Relaxed crystal structures

BaPd3Si (Imma), relaxed in r2SCAN:
{"group": "Imma", "cell": {"a": 5.848, "b": 9.407, "c": 7.617}, "sites": [["Ba", "4e", 0, 0.25, 0.4371], ["Pd", "4e", 0, 0.25, 0.9081], ["Pd", "8g", 0.25, 0.5405, 0.25], ["Si", "4a", 0, 0, 0]]}

PdSiTe (P213), relaxed in r2SCAN:
{"group": "P2_13", "cell": {"a": 6.224}, "sites": [["Pd", "4a", 0.9784, 0.9784, 0.9784], ["Si", "4a", 0.3839, 0.3839, 0.3839], ["Te", "4a", 0.6251, 0.6251, 0.6251]]}

MgPdSi (Pnma), relaxed in r2SCAN:
{"group": "Pnma", "cell": {"a": 6.519, "b": 4.12, "c": 7.183}, "sites": [["Mg", "4c", 0.0077, 0.25, 0.6822], ["Pd", "4c", 0.1619, 0.25, 0.0581], ["Si", "4c", 0.7893, 0.25, 0.1209]]}

NaPd2Si2 (I4/mmm), relaxed in r2SCAN:
{"group": "I4/mmm", "cell": {"a": 4.175, "c": 9.718}, "sites": [["Na", "2a", 0, 0, 0], ["Pd", "4d", 0, 0.5, 0.25], ["Si", "4e", 0, 0, 0.3783]]}

NaSrPd4Si4 (P4/mmm), relaxed in revTPSS:
{"group": "P4/mmm", "cell": {"a": 4.217, "c": 9.81}, "sites": [["Na", "1a", 0, 0, 0], ["Sr", "1d", 0.5, 0.5, 0.5], ["Pd", "4i", 0, 0.5, 0.2428], ["Si", "2g", 0, 0, 0.3725], ["Si", "2h", 0.5, 0.5, 0.1198]]}

NaSrPd4Si4 (P4/mmm), relaxed in r2SCAN:
{"group": "P4/mmm", "cell": {"a": 4.263, "c": 9.765}, "sites": [["Na", "1a", 0, 0, 0], ["Sr", "1d", 0.5, 0.5, 0.5], ["Pd", "4i", 0, 0.5, 0.2422], ["Si", "2g", 0, 0, 0.3701], ["Si", "2h", 0.5, 0.5, 0.1209]]}

NaSrPd4Si4 (Cmmm), relaxed in r2SCAN:
{"group": "Cmmm", "cell": {"a": 6.004, "b": 9.819, "c": 6.037}, "sites": [["Na", "2a", 0, 0, 0], ["Sr", "2c", 0.5, 0, 0.5], ["Pd", "8m", 0.25, 0.25, 0.2459], ["Si", "4i", 0, 0.3775, 0], ["Si", "4j", 0, 0.1271, 0.5]]}

NaSrPd4Si4 (P4mm), relaxed in r2SCAN:
{"group": "P4mm", "cell": {"a": 4.227, "c": 9.973}, "sites": [["Na", "1b", 0.5, 0.5, 0.245], ["Sr", "1a", 0, 0, 0.7493], ["Si", "2c", 0.5, 0, 0.0016], ["Pd", "1a", 0, 0, 0.1275], ["Pd", "1b", 0.5, 0.5, 0.8715], ["Pd", "2c", 0.5, 0, 0.4877], ["Si", "1a", 0, 0, 0.3689], ["Si", "1b", 0.5, 0.5, 0.6156]]}
